Relaxed surfaces of Be2Sn2AsP3 (C2)

Miller indices refer to the conventional cell with roughly a = 12.3 Å, b = 5.5 Å, c = 5.5 Å, beta = 116.2°. A slab's termination, or an adsorbate's site, needn't be the most stable one. Unless it was free, the lattice is the bulk crystal's, which may come from another functional.

A (111) slab (4 As, 8 Be, 12 P and 8 Sn atoms), relaxed in r2SCAN+rVV10 with the first 16 atoms held:
32
Lattice="6.6854 0 0 -0.0139 7.7 0 0 0 24.7355" pbc="T T F"
P 6.01 0.751 10.314
As 2.647 3.085 10.293
P 6.22 4.984 10.628
P 2.882 6.515 10.637
Be 4.988 6.708 11.19
Sn 1.653 0.906 11.271
Sn 5.025 2.861 11.284
Be 1.624 4.85 11.29
As 4.85 6.94 13.445
P 1.527 4.605 13.467
P 1.752 1.138 13.781
P 5.098 2.67 13.789
Be 0.519 2.862 14.343
Be 3.841 1.005 14.443
Sn 3.856 4.761 14.423
Sn 0.543 6.716 14.437
As 1.269 6.866 6.868
P 4.599 4.593 7.037
Be 0.468 0.925 7.898
Be 3.806 2.883 7.978
P 1.662 2.737 8.077
Sn 0.133 4.854 8.138
P 5.057 1.034 8.226
Sn 3.498 6.597 8.151
P 3.638 0.818 16.555
As 0.253 2.953 16.558
P 3.84 4.923 16.925
P 0.51 6.599 16.946
Be 5.977 4.862 16.991
Be 2.648 6.701 16.983
Sn 5.836 0.925 17.937
Sn 2.572 2.803 17.87

A (110) slab (3 As, 6 Be, 9 P and 6 Sn atoms), relaxed in r2SCAN+rVV10 with the first 10 atoms held:
24
Lattice="5.4452 0 0 -2.7047 6.1138 0 0 0 28.5592" pbc="T T F"
Be 4.031 1.166 11.669
As 0 2.909 12.015
Sn -1.378 4.901 12.924
P 2.984 0.596 13.51
Sn 1.378 2.433 14.152
P 2.723 4.386 14.984
Be 1.414 6.11 15.291
P -0.279 1.807 15.948
Be -1.414 3.59 16.544
As 0 5.333 16.89
As 1.994 5.676 7.457
Sn 3.986 2.44 7.734
P 0.459 4.414 8.738
Sn -1.418 6.087 9.254
P 2.756 1.967 10.015
Be 1.501 3.683 10.485
P 2.463 5.494 11.161
Sn 1.337 1.225 17.759
P 2.979 3.038 18.421
Sn 1.308 4.832 19.073
P -0.054 0.734 19.87
Be -1.025 2.674 19.945
Be -1.352 5.608 20.662
P -0.04 4.157 21.088

A (11-1) slab (3 As, 6 Be, 9 P and 6 Sn atoms), relaxed in r2SCAN+rVV10 with the first 8 atoms held:
24
Lattice="6.6854 0 0 -2.2656 6.3052 0 0 0 24.3145" pbc="T T F"
As 1.759 2.528 10.99
Sn 6.066 1.537 11.215
Be 1.621 4.784 11.219
P 3.727 5.338 11.41
P 0.389 5.348 12.942
Be 4.984 4.686 13.076
Sn 2.753 1.553 13.17
P 5.082 2.51 13.324
As 4.024 5.612 7.022
P 1.621 2.069 7.302
Sn 1.845 4.436 7.744
Be -0.312 1.414 7.823
Be 2.755 1.569 9.146
P 4.859 2.189 9.091
Sn 4.97 4.706 9.29
P 0.584 5.709 9.479
As 3.934 5.734 14.843
Be 6.059 1.676 15.13
Sn 1.593 4.687 15.075
P 1.501 2.184 15.279
Be 3.009 1.352 16.544
Sn -1.487 4.432 16.657
P 4.965 2.048 17.029
P 0.645 5.599 17.221

A (31-1) slab (4 As, 8 Be, 12 P and 8 Sn atoms), relaxed in r2SCAN+rVV10 with the first 16 atoms held:
32
Lattice="6.6999 0 0 -0.0152 7.7 0 0 0 24.6934" pbc="T T F"
Sn 0.516 0.903 10.311
Be 3.938 2.855 10.286
Be 0.482 4.847 10.297
Sn 3.853 6.708 10.346
As 1.769 3.083 10.919
P 5.101 4.598 10.941
P 4.886 1.13 11.253
P 1.52 6.512 11.262
Be 4.97 0.994 13.443
Be 1.711 6.701 13.432
Sn 1.641 2.854 13.492
Sn 4.989 4.749 13.456
P 2.889 0.744 14.087
As 6.242 6.929 14.064
P 6.008 2.658 14.408
P 2.659 4.976 14.398
Sn 5.862 2.909 6.847
Sn 2.487 4.668 6.841
Be 2.642 0.963 7.749
Be 6.082 6.717 7.729
As 3.859 6.826 7.744
P 0.512 0.827 7.803
P 3.636 2.753 8.185
P 0.274 4.875 8.177
P 1.745 4.704 16.51
Sn 3.514 0.777 16.574
As 5.091 2.972 16.626
Sn 0.163 6.824 16.61
Be 0.608 2.813 16.795
Be 3.835 4.887 16.821
P 1.337 1.089 17.745
P 4.656 6.555 17.766

A (021) slab (10 As, 20 Be, 30 P and 20 Sn atoms), relaxed in r2SCAN+rVV10 with the first 30 atoms held:
80
Lattice="10.1882 0 0 -0.0441 13.3998 0 0 0 26.25" pbc="T T F"
P 6.363 5.153 11.17
P 6.341 11.853 11.17
Sn 0.291 6.145 11.369
Sn 0.269 12.845 11.369
P 9.712 3.81 11.895
P 9.69 10.51 11.895
Sn 3.976 5.032 11.977
Sn 3.954 11.732 11.977
P 3.026 2.7 12.122
P 3.004 9.399 12.122
Be 7.631 3.994 12.538
Be 7.609 10.694 12.538
As 6.966 1.823 12.565
As 6.944 8.522 12.565
Be 1.048 2.777 13.074
Be 1.026 9.477 13.074
P 0.553 0.694 13.547
P 0.531 7.394 13.547
Sn 4.668 1.686 13.746
Sn 4.646 8.386 13.746
P 3.88 6.051 14.273
P 3.858 12.751 14.273
Sn 8.354 0.574 14.355
Sn 8.332 7.274 14.355
P 7.382 4.941 14.499
P 7.36 11.641 14.499
As 1.133 4.064 14.943
Be 1.798 6.235 14.915
As 1.111 10.764 14.943
Be 1.776 12.935 14.915
P 4.582 4.93 7.458
As 8.515 3.891 7.641
As 8.462 10.684 7.587
Sn 6.084 6.888 7.712
P 5.236 13.332 7.75
Be 3.279 12.849 8.077
Be 8.416 5.981 8.181
P 1.602 11.714 8.388
Be 9.617 12.357 8.409
P 2.123 2.74 8.558
P 1.824 9.578 8.62
Be 2.878 4.687 8.676
Sn 6.2 11.045 8.825
Sn 6.234 3.724 8.921
P 5.28 8.618 9.344
P 5.378 1.338 9.498
Sn 10.022 2.856 9.521
Sn 9.685 9.488 9.551
P 8.944 0.491 9.701
P 8.777 7.175 9.834
Be 3.342 1.919 10.107
As 2.573 6.35 10.133
Be 3.234 8.602 10.08
As 2.564 13.104 10.285
Be 6.939 0.493 10.733
Be 6.765 7.305 10.686
Be 5.413 5.059 15.539
Be 5.416 11.729 15.479
P 4.931 9.628 15.918
P 4.833 2.951 15.98
Sn 9.03 10.626 16.136
Sn 9.044 3.98 16.163
P 8.201 1.622 16.678
P 8.258 8.231 16.694
Sn 2.387 2.747 16.762
P 1.639 7.538 16.821
P 1.544 0.374 16.917
Be 6.081 1.475 16.886
Be 6.103 8.131 16.928
Sn 2.595 9.926 16.932
Be 9.661 0.257 17.424
Be 9.899 7.006 17.436
As 5.246 12.928 17.483
As 5.707 6.079 17.656
Sn 3.201 5.99 17.911
P 9.752 5.081 18.349
P 9.165 11.799 18.325
Sn 6.719 11.094 18.638
Sn 2.853 12.383 18.709
P 1.588 4.244 18.775

A (42-1) slab (12 As, 24 Be, 36 P and 24 Sn atoms), relaxed in r2SCAN+rVV10 with the first 36 atoms held:
96
Lattice="12.1754 0 0 2.4679 13.1706 0 0 0 26.4382" pbc="T T F"
As 9.254 3.248 11.202
Sn 7.26 4.897 11.188
As 10.488 9.834 11.202
Sn 8.494 11.483 11.188
Sn 4.855 1.938 11.721
Sn 6.089 8.523 11.721
P 6.914 0.515 12.037
P 8.148 7.101 12.037
Be 3.699 5.583 12.162
Be 4.933 12.169 12.162
Be 1.17 2.541 12.675
P 5.336 4.22 12.656
Be 2.403 9.126 12.675
P 6.57 10.806 12.656
P 2.778 1.056 12.849
P 4.012 7.642 12.849
As 1.949 4.602 13.226
Sn 12.131 6.251 13.212
As 3.183 11.187 13.226
Sn 13.365 12.836 13.212
Sn 9.726 3.291 13.745
Sn 10.96 9.876 13.745
P 11.785 1.869 14.061
P 13.019 8.454 14.061
Be 7.335 0.351 14.186
Be 8.569 6.937 14.186
Be 6.04 3.894 14.699
P 10.206 5.574 14.68
Be 7.274 10.48 14.699
P 11.44 12.159 14.68
P 7.648 2.41 14.873
P 8.882 8.995 14.873
Sn 3.592 1.019 15.236
As 6.819 5.955 15.25
Sn 4.826 7.604 15.236
As 8.053 12.54 15.25
Sn 11.667 8.521 7.133
Sn 10.147 12.67 7.236
As 14.115 11.798 7.435
P 9.842 3.399 8.065
Sn 8.707 5.616 8.07
P 12.046 10.991 8.18
P 9.32 8.046 8.497
P 8.159 1.933 8.602
Sn 2.245 3.642 8.619
Be 7.643 9.432 8.563
Be 6.302 2.903 8.696
P 8.001 11.565 8.689
P 6.359 5.029 8.791
As 4.371 1.95 9.144
Be 4.852 6.497 9.131
As 5.582 8.594 9.057
Be 6.416 12.942 9.081
Sn 3.489 10.301 9.17
Sn 13.242 7.301 9.463
Sn 12.129 0.462 9.571
P 3.091 5.752 9.984
Be 10.985 4.092 10.118
P 4.596 12.369 10.053
Be 12.28 10.841 10.304
P 0.529 2.801 10.446
Be 8.498 1.202 10.685
Be 9.759 7.71 10.664
P 13.866 9.439 10.71
P 11.326 6.207 10.783
P 12.554 12.895 10.869
Sn 3.566 11.143 15.823
Sn 2.081 4.521 15.867
P 4.38 3.302 16.083
P 5.681 9.782 16.077
Be 13.256 8.187 16.164
Be 12.138 1.637 16.289
As 11.348 6.675 16.647
P 2.77 6.892 16.59
Be 12.18 11.719 16.554
P 1.645 0.277 16.699
P 13.687 10.228 16.976
Sn 9.702 8.657 17.238
Sn 8.451 2.232 17.332
As 10.439 0.538 17.439
P 12.62 3.434 17.358
Be 10.955 4.693 17.521
Sn 7.34 5.99 17.845
Sn 8.62 12.203 17.831
P 10.735 10.866 17.927
Be 6.555 9.704 18.02
Be 3.992 6.414 18.131
Be 5.633 13.108 18.108
Be 4.664 3.98 18.186
As 4.435 1.89 18.4
P 9.124 4.317 18.498
P 6.574 1.287 18.838
P 7.866 8.227 18.844
P 6.571 11.54 19.048
Sn 13.012 11.562 19.229
P 5.299 5.537 19.321

A (311) slab (5 As, 10 Be, 15 P and 10 Sn atoms), relaxed in r2SCAN+rVV10 with the first 16 atoms held:
40
Lattice="7.7 0 0 -3.8386 9.4374 0 0 0 24.5585" pbc="T T F"
As 0.757 0.599 10.475
Be 4.839 3.111 10.537
Sn 0.985 3.171 10.615
P 5.027 0.941 10.719
P -0.753 6.908 11.607
Sn -0.904 9.423 11.73
P 2.714 7.218 11.83
Be 2.851 9.409 11.756
As 4.607 3.735 12.708
Be 0.988 6.247 12.77
Sn 4.835 6.308 12.849
P 1.177 4.077 12.952
P 6.935 0.606 13.84
Sn -0.916 3.121 13.963
Be 2.839 3.107 13.989
P 2.702 0.917 14.063
P 6.709 0.857 6.831
P 2.744 1.12 7.011
Be 0.919 0.174 7.497
Sn -0.09 3.041 7.468
Be 2.436 2.974 7.737
As 0.691 7.007 8.012
Sn 4.716 0.171 8.25
P -2.733 8.016 8.898
P 3.132 3.975 9.435
Sn 2.834 6.582 9.4
Be -0.943 6.503 9.52
P -1.164 4.149 9.552
As 0.994 6.838 14.995
Be -2.915 9.376 15.004
Sn 1.002 9.432 15.103
P -2.739 7.196 15.212
Be -0.953 6.193 15.685
P 3.185 3.74 16.084
P -1.032 4.139 16.32
Be 5.033 2.853 16.742
Sn 3 6.334 16.756
Sn 1.03 2.745 16.853
As 0.085 0.45 17.358
P 5.482 0.896 17.382

A (51-1) slab (5 As, 10 Be, 15 P and 10 Sn atoms), relaxed in r2SCAN+rVV10 with the first 13 atoms held:
40
Lattice="7.7 0 0 -3.8362 9.458 0 0 0 25.5407" pbc="T T F"
As 0.772 5.651 11.472
Sn -2.85 7.813 11.628
Be 1.004 7.906 11.597
P 5.042 5.308 11.715
P -0.737 8.789 12.603
Be 2.854 1.508 12.688
Sn 6.798 1.527 12.709
P 2.73 8.476 12.823
As 4.621 2.511 13.701
Be 4.853 4.767 13.825
P 1.191 2.169 13.944
Sn 1 4.673 13.856
P 3.112 5.649 14.831
Sn -0.81 7.796 7.716
Sn 0.915 3.665 7.909
Be 4.793 4.311 8.067
P 2.952 5.377 8.194
P -1.058 5.213 8.338
Be 2.838 7.547 8.766
Sn 4.853 1.647 9.027
As -2.978 8.667 9.138
P 1.065 8.496 9.43
Be 0.961 1.383 9.715
P -0.783 2.435 10.384
Be -0.977 4.621 10.465
P 2.806 2.062 10.586
Sn 2.923 4.572 10.617
Be 2.9 7.777 14.903
Sn -1.011 7.893 14.976
P -1.12 5.156 15.078
Be 1.101 2.534 16.101
P 1.173 8.392 16.156
Sn 4.814 1.889 16.278
As -3.093 8.435 16.402
P -0.768 3.613 16.71
Sn 2.932 5.23 17.269
Be -0.957 5.692 17.344
P 2.697 2.685 17.517
P 4.939 6.685 17.907
As 0.918 6.895 17.948

A (210) slab (6 As, 12 Be, 18 P and 12 Sn atoms), relaxed in r2SCAN+rVV10 with the first 16 atoms held:
48
Lattice="5.4452 0 0 0.0357 15.4414 0 0 0 24.3519" pbc="T T F"
As 5.445 4.607 11
P 5.166 0.964 11.22
Be 4.031 2.844 11.223
Sn 4.067 6.784 11.234
P 0.279 8.686 11.218
Sn 4.119 10.631 11.248
Be 4.154 14.48 11.168
P 5.463 12.747 11.421
As 2.74 14.248 12.93
P 2.984 2.885 13.149
Be 1.414 8.679 13.099
P 2.461 10.604 13.15
Sn 1.327 0.983 13.165
Sn 1.378 4.83 13.178
Be 1.327 12.485 13.153
P 2.723 6.946 13.352
As 0.078 0.735 6.979
P 0.341 4.914 7.224
P 5.327 12.58 7.215
P 0.263 8.975 7.309
Sn 4.422 2.923 7.744
Sn 4.448 6.977 7.742
Be 4.51 10.698 7.745
Be 4.395 14.375 7.76
As 2.737 10.379 9.051
Be 1.406 4.86 9.21
Be 1.304 8.635 9.248
Sn 1.313 12.546 9.215
Sn 1.358 0.935 9.286
P 2.455 6.769 9.264
P 2.985 14.447 9.317
P 2.663 3.102 9.486
As 5.378 8.459 14.866
Be 4.081 2.881 15.088
P 5.164 4.789 15.104
Be 4.03 6.66 15.106
Sn 4.06 10.695 15.11
P 0.255 12.578 15.06
Sn 4.06 14.502 15.199
P 5.417 1.171 15.288
Be 1.647 0.826 16.572
Be 1.694 12.576 16.605
Sn 1.681 4.634 16.674
Sn 1.738 8.693 16.657
As 2.965 2.55 17.139
P 3.075 6.676 17.137
P 2.563 14.421 17.147
P 2.795 10.834 17.31

A (100) slab (6 As, 12 Be, 18 P and 12 Sn atoms), relaxed in r2SCAN+rVV10 with the first 20 atoms held:
48
Lattice="5.4452 0 0 0 10.8887 0 0 0 30.7031" pbc="T T F"
As 2.74 1.633 12.614
P 0.018 3.761 12.614
As 2.74 7.077 12.614
P 0.018 9.205 12.614
Be 4.154 2.718 14.021
Sn 1.362 5.376 13.993
Be 4.154 8.162 14.021
Sn 1.362 10.82 13.993
P 5.201 1.324 15.351
P 3.02 4.046 15.352
P 5.201 6.768 15.351
P 3.02 9.491 15.352
Sn 1.414 2.654 16.711
Be 4.067 5.44 16.682
Sn 1.414 8.098 16.711
Be 4.067 10.885 16.682
P 2.758 1.039 18.089
As 0.036 4.355 18.089
P 2.758 6.483 18.089
As 0.036 9.799 18.089
As 0.676 9.078 7.085
P 2.097 7.153 7.17
Sn 3.468 2.041 8.432
Sn 4.066 8.114 8.426
Be 1.602 5.864 8.795
Be 1.137 10.477 8.8
P 0.2 1.334 9.735
P 2.483 4.078 9.736
P 0.141 6.778 9.963
P 2.585 9.511 9.952
Be 1.307 2.74 11.126
Be 1.322 8.16 11.217
Sn 4.067 5.32 11.253
Sn 4.169 10.858 11.289
Sn 4.053 8.135 19.415
Sn 4.155 2.598 19.45
Be 1.454 5.44 19.487
Be 1.47 0.016 19.577
P 2.635 4.057 20.74
P 0.19 6.789 20.752
P 0.294 1.356 20.966
P 2.577 9.501 20.969
Be 1.174 3.142 21.908
Be 1.639 7.755 21.904
Sn 4.155 5.392 22.277
Sn 4.755 10.206 22.27
P 0.678 4.43 23.533
As 2.099 6.354 23.618

A (110) slab (6 As, 12 Be, 18 P and 12 Sn atoms), relaxed in r2SCAN+rVV10 with the first 20 atoms held:
48
Lattice="6.6854 0 0 -2.2795 9.9593 0 0 0 28.9047" pbc="T T F"
Be 1.638 0.821 11.669
Be 3.841 5.801 11.669
As 4.863 3.803 12.015
As 0.381 8.782 12.015
Sn 0.557 4.257 12.924
Sn 2.76 9.237 12.924
P 1.541 2.009 13.51
P 3.744 6.989 13.51
Sn 3.87 2.735 14.152
Sn -0.612 7.715 14.152
P 5.112 0.715 14.984
P 0.63 5.695 14.984
Be 0.533 1.215 15.291
Be 2.736 6.194 15.291
P 3.969 4.504 15.948
P -0.514 9.484 15.948
Be -0.627 4.82 16.544
Be 1.576 9.8 16.544
As 0.395 2.822 16.89
As 2.598 7.802 16.89
As 0.08 0.849 7.48
Sn 4.648 4.937 7.773
Sn 2.406 0.14 8.528
P 1.371 7.959 8.464
P -0.384 2.831 8.749
Sn 2.02 3.895 9.135
Sn 3.683 8.733 9.258
P 4.997 6.582 9.91
P 3.009 1.803 10.221
Be 0.423 7.165 10.362
Be 5.152 2.145 10.504
P 6.263 0.445 11.13
P 1.726 5.52 11.074
Sn 2.776 3.241 17.745
Sn -1.732 8.316 17.893
P 3.761 1.01 18.341
P -0.722 6.012 18.417
Sn 6.079 1.802 18.995
Sn 1.546 6.883 19.148
P 2.75 4.682 19.812
Be 4.85 4.825 19.831
P -1.64 9.814 19.991
Be 2.966 0.241 20.201
Be 3.572 3.132 20.904
P 5.813 3.267 21.001
Be 3.113 9.623 20.991
P 1.468 8.39 21.074
As 4.422 1.535 22.019

A (11-2) slab (5 As, 10 Be, 15 P and 10 Sn atoms), relaxed in r2SCAN+rVV10 with the first 15 atoms held:
40
Lattice="6.6854 0 0 -0.0488 10.2063 0 0 0 26.1144" pbc="T T F"
P 1.462 8.881 11.133
Sn 0.487 4.713 11.335
P 2.816 5.541 11.839
Sn 1.584 1.068 11.897
As 3.962 2.071 12.062
Be 2.719 7.65 12.43
P 4.808 8.313 12.555
Be 3.824 4.073 13.125
P 5.93 4.514 13.511
Sn 4.956 0.346 13.714
P 0.599 1.174 14.217
Sn 6.003 6.907 14.275
As 1.697 7.911 14.441
Be 0.502 3.283 14.808
P 2.592 3.946 14.934
Sn 5.626 0.603 7.111
As 1.638 0.577 7.172
P 2.743 6.857 7.687
Be 0.919 6.496 8.39
P 3.904 2.95 8.528
Be 1.952 2.196 8.655
Sn 2.639 9.146 8.891
Sn 3.714 5.257 9.424
P 4.997 9.874 9.446
As 6.025 6.451 9.783
Be 4.952 1.782 10.031
P 0.394 2.477 10.159
Be 6.043 8.506 10.759
Be 1.525 9.896 15.56
P 3.706 0.109 15.974
Sn 2.7 6.154 16.16
Sn 3.632 2.537 16.655
P 5.095 7.026 16.662
As 5.975 3.524 16.78
Be 5.241 9.188 16.884
Be 6.406 5.518 17.488
P 0.519 9.597 17.556
Sn 0.658 1.78 17.996
P 1.649 5.481 18.396
P 2.424 3.431 18.801

A (221) slab (12 As, 24 Be, 36 P and 24 Sn atoms), relaxed in r2SCAN+rVV10 with the first 38 atoms held:
96
Lattice="12.1754 0 0 -2.404 13.1529 0 0 0 26.5293" pbc="T T F"
P 6.946 4.046 11.194
P 5.744 10.622 11.194
Be 8.506 5.584 11.282
Be 7.304 12.16 11.282
As 5.617 0.639 11.37
As 4.415 7.216 11.37
Be 7.367 1.998 11.867
Be 6.165 8.575 11.867
P 2.81 3.504 12.005
P 1.608 10.08 12.005
Sn 4.887 4.884 12.385
Sn 3.685 11.46 12.385
P 0.497 6.247 12.825
P -0.705 12.823 12.825
Sn 3.624 1.285 12.887
Sn 2.422 7.861 12.887
P -0.359 2.696 13.22
P -1.561 9.273 13.22
Be 1.201 4.234 13.309
Be -0.001 10.811 13.309
As 9.286 5.867 13.396
As 8.084 12.443 13.396
Be 0.062 0.649 13.894
Be -1.14 7.226 13.894
P 7.68 2.154 14.032
P 6.478 8.731 14.032
Sn 9.758 3.535 14.412
Sn 8.556 10.111 14.412
P 5.368 4.897 14.852
Sn 7.292 6.512 14.913
P 4.166 11.474 14.852
Sn 6.09 13.089 14.913
P 4.512 1.347 15.247
P 3.31 7.924 15.247
Be 6.072 2.885 15.336
Be 4.87 9.462 15.336
As 1.981 4.517 15.423
As 0.779 11.094 15.423
P 9.246 6.382 6.868
As 6.838 9.609 7.11
As 8.086 3.106 7.158
P 5.311 5.805 7.678
P 4.166 12.344 7.663
Be 10.567 7.391 7.955
Be 9.412 4.675 8.117
Sn 7.313 7.263 8.206
Be 8.169 10.556 8.449
Sn 8.073 0.958 8.509
Be 2.398 12.976 8.699
Sn 6.096 3.723 8.824
Be 3.607 6.388 8.777
Sn 4.955 10.245 8.831
P 0.919 11.541 8.911
P 2.11 4.975 8.989
As 0.811 1.78 9.154
P 4.469 1.788 9.408
As -0.353 8.363 9.364
P 3.277 8.386 9.384
Be 2.547 3.048 9.931
Be 1.491 9.709 9.905
P 10.193 4.727 10.081
P 9.035 11.353 10.102
Sn -0.897 12.682 10.229
Sn 0.236 5.963 10.298
P 7.764 7.531 10.734
P 9.04 0.977 10.815
Sn 11.088 2.484 10.788
Sn 9.759 9.037 10.872
Be 3.744 5.906 15.881
Be 2.531 12.433 15.937
P 0.455 0.662 16.073
P -0.779 7.325 16.075
Sn 2.398 2.205 16.435
Sn 1.242 8.782 16.42
Be 10.871 1.432 16.94
P 10.273 3.501 16.922
P 9.158 10.138 16.866
Sn 0.055 5.125 16.993
Be 9.615 8.062 16.953
P 9.338 0.013 17.283
P 8.157 6.567 17.297
Be 7.337 11.094 17.39
Sn -0.97 11.756 17.431
As 6.855 2.962 17.543
Be 8.459 4.481 17.461
As 5.685 9.659 17.509
P 4.321 6.275 18.002
P 2.756 12.705 18.12
Sn 4.631 3.899 18.406
Sn 3.393 10.39 18.448
Be 2.446 6.677 18.797
P 1.636 8.666 18.928
Sn 7.378 0.678 18.956
P 2.365 3.016 19.001
Sn 6.381 7.511 18.981
P 1.248 4.921 19.224

A (10-1) slab (4 As, 8 Be, 12 P and 8 Sn atoms), relaxed in r2SCAN+rVV10:
32
Lattice="5.4443 0 0 0 10.9488 0 0 0 25.1276" pbc="T T F"
Sn 3.067 2.593 7.206
As 5.08 4.501 7.95
P 1.316 8.249 8.092
Be 5.436 9.796 8.055
P 4.108 0.323 8.444
P 1.095 2.964 8.928
Sn 5.432 6.661 9.647
Sn 2.685 9.598 9.769
Be 5.345 1.414 9.889
Be 2.495 3.939 10.18
P 4.019 2.716 11.014
P 1.676 5.616 11.214
As 1.034 10.93 11.242
P 4.078 8.136 11.326
Sn 0.023 4.156 12.474
Be 2.688 6.986 12.569
Be 5.41 9.429 12.559
Sn 2.745 1.309 12.653
P 1.356 8.278 13.802
As 3.756 5.485 13.886
P 4.398 10.799 13.914
P 1.297 2.75 14.114
Be 5.217 1.526 14.947
Be 2.623 4.051 15.239
Sn 5.407 6.816 15.358
Sn 2.709 9.754 15.481
P 3.818 2.501 16.2
P 1.386 5.143 16.683
P 4.038 8.165 17.036
Be 2.713 6.618 17.072
As 2.358 0.964 17.178
Sn 0.345 2.872 17.922

A (51-1) slab (5 As, 10 Be, 15 P and 10 Sn atoms), relaxed in r2SCAN+rVV10 with the first 16 atoms held:
40
Lattice="7.7 0 0 -3.8362 9.458 0 0 0 24.5443" pbc="T T F"
P -0.725 8.828 10.499
Be 2.866 1.547 10.584
Sn 6.81 1.567 10.605
P 2.742 8.515 10.719
As 4.633 2.551 11.597
Be 4.865 4.806 11.721
P 1.203 2.208 11.84
Sn 1.012 4.712 11.752
P 3.124 5.688 12.727
Sn -0.877 7.885 12.834
Be 2.879 7.865 12.812
P -1.109 5.375 12.947
As -3.054 8.869 13.825
Be 1.015 1.667 13.95
Sn 4.861 1.573 13.981
P 1.216 8.526 14.068
As 4.108 8.746 7.108
P 1.781 8.423 7.309
Sn 4.768 1.184 7.793
Be 0.762 1.339 7.795
Sn 2.958 4.784 7.817
P -0.867 2.606 8.248
P 2.603 2.204 8.479
Be -1.01 4.647 8.903
As 0.879 5.668 9.318
Sn -2.86 7.849 9.481
Be 1.074 7.947 9.489
P 4.851 5.333 9.595
P -0.76 2.642 14.923
Be -1.001 4.856 15.05
P 2.754 2.386 15.081
Sn 3.039 4.927 15.142
As 0.789 6.088 15.775
Sn -2.733 7.878 16.304
Be 0.978 8.205 16.41
P 5.102 5.363 16.453
Be 2.532 1.273 16.816
Sn -0.012 1.466 17.03
P 2.808 8.734 17.372
P -0.755 8.895 17.45

A (101) slab (6 As, 12 Be, 18 P and 12 Sn atoms), relaxed in r2SCAN+rVV10:
48
Lattice="5.4443 0 0 0 15.4175 0 0 0 24.3326" pbc="T T F"
As 1.079 3.857 7.111
P 1.634 11.521 7.138
P 1.381 15.192 7.065
P 1.273 8 7.299
Sn 2.551 1.856 7.707
Sn 2.462 5.96 7.73
Be 2.435 13.39 7.667
Be 2.514 9.69 7.766
Be 0.082 7.672 9.139
P 4.191 9.392 9.066
Sn 0.184 11.468 9.115
P 4.469 5.752 9.233
Be 0.091 3.848 9.282
As 3.899 13.398 9.295
Sn 0.133 15.346 9.28
P 4.261 2.089 9.493
P 1.489 3.642 10.976
Be 2.793 1.879 11.163
Sn 2.88 5.743 11.226
As 1.159 7.676 11.187
Sn 2.859 9.651 11.201
P 1.759 15.375 11.207
P 1.432 11.719 11.346
Be 2.797 13.439 11.292
Be 0.075 11.521 13.041
P 4.154 13.241 12.987
As 3.881 1.867 13.146
Sn 0.157 3.8 13.106
P 4.481 9.585 13.126
Sn 0.137 15.309 13.132
Be 0.071 7.663 13.17
P 4.211 5.9 13.356
P 1.538 7.454 14.84
As 1.177 11.562 15.037
P 1.747 3.79 15.1
Be 2.813 5.694 15.05
Sn 2.856 9.614 15.053
Be 2.804 1.871 15.194
Sn 2.907 13.493 15.218
P 1.469 0.151 15.267
Sn 5.184 3.583 16.602
Sn 5.274 7.686 16.625
Be 5.236 15.27 16.567
Be 5.157 11.57 16.665
P 3.995 1.543 17.034
As 3.801 5.686 17.221
P 4.356 13.439 17.194
P 4.103 9.768 17.267

A (30-1) slab (6 As, 12 Be, 18 P and 12 Sn atoms), relaxed in r2SCAN+rVV10:
48
Lattice="5.4443 0 0 0 15.4678 0 0 0 24.2976" pbc="T T F"
As 1.172 15.452 7.03
P 1.379 11.794 7.077
P 1.692 7.716 7.19
P 1.545 3.56 7.274
Be 0.265 1.905 7.732
Sn 0.388 5.625 7.694
Be 0.287 13.556 7.743
Sn 0.301 9.668 7.755
P 4.048 2.148 9.046
Sn 2.661 0.031 9.095
Be 2.648 3.815 9.187
As 3.746 5.814 9.21
Be 2.634 7.796 9.235
Sn 2.714 11.681 9.245
P 4.317 13.596 9.306
P 3.975 9.492 9.488
P 1.305 7.935 10.992
Sn 5.439 1.92 11.143
P 1.612 3.874 11.153
Sn 5.43 5.789 11.223
Be 5.375 9.636 11.23
As 1.016 11.627 11.206
Be 5.372 13.635 11.23
P 1.366 15.287 11.306
P 4.089 13.766 12.992
As 3.738 1.959 13.091
Be 2.653 3.949 13.067
Sn 2.708 7.797 13.075
P 4.334 9.712 13.144
Be 2.65 15.418 13.067
Sn 2.717 11.666 13.154
P 4.027 5.651 13.306
P 1.253 4.094 14.809
P 1.595 15.457 14.991
Sn 5.436 1.905 15.052
Be 5.357 5.79 15.063
As 1.024 7.772 15.088
Be 5.37 9.77 15.11
Sn 5.383 13.555 15.203
P 1.326 11.438 15.251
Sn 3.023 3.918 16.542
Be 3.009 0.029 16.555
Sn 3.111 7.961 16.604
Be 2.987 11.681 16.566
P 4.267 10.026 17.023
P 4.415 5.87 17.107
P 4.101 1.792 17.221
As 3.895 13.602 17.268

A (001) slab (6 As, 12 Be, 18 P and 12 Sn atoms), relaxed in r2SCAN+rVV10:
48
Lattice="5.4443 0 0 0 12.2122 0 0 0 28.9255" pbc="T T F"
As 2.354 11.161 7.248
Sn 0.415 8.9 7.374
Sn 2.396 1.472 8.204
P 1.234 3.685 8.297
P 3.891 10.122 8.681
Be 2.399 5.276 9.197
P 1.585 7.37 9.356
Be 5.306 11.524 9.404
P 4.456 1.246 9.623
Be 0.02 3.113 10.044
Be 2.681 9.098 10.182
P 4.093 4.785 10.453
P 1.368 10.791 10.705
Sn 0.055 6.739 11.26
Sn 2.794 0.538 11.466
As 1.084 2.429 11.981
As 3.787 8.502 12.06
Sn 2.784 4.291 12.578
Sn 0.032 10.326 12.768
P 1.356 6.205 13.403
P 4.112 0.08 13.548
Be 5.439 1.795 13.873
Be 2.706 7.846 13.95
P 4.406 3.654 14.386
P 1.684 9.688 14.54
Be 5.428 5.496 14.975
Be 2.717 11.547 15.052
P 1.39 1.05 15.377
P 4.078 7.137 15.523
Sn 2.755 3.016 16.158
Sn 0.062 9.051 16.348
As 1.065 4.84 16.865
As 3.806 10.913 16.944
Sn 0.072 0.591 17.459
Sn 2.777 6.603 17.665
P 4.09 2.551 18.22
P 1.371 8.557 18.472
Be 5.403 4.244 18.744
Be 2.742 10.229 18.882
P 1.734 12.096 19.303
Be 2.584 1.818 19.522
P 4.307 5.972 19.57
Be 5.122 8.066 19.729
P 1.168 3.22 20.244
P 3.956 9.657 20.629
Sn 5.119 11.87 20.721
Sn 3.137 4.442 21.552
As 5.076 2.181 21.677
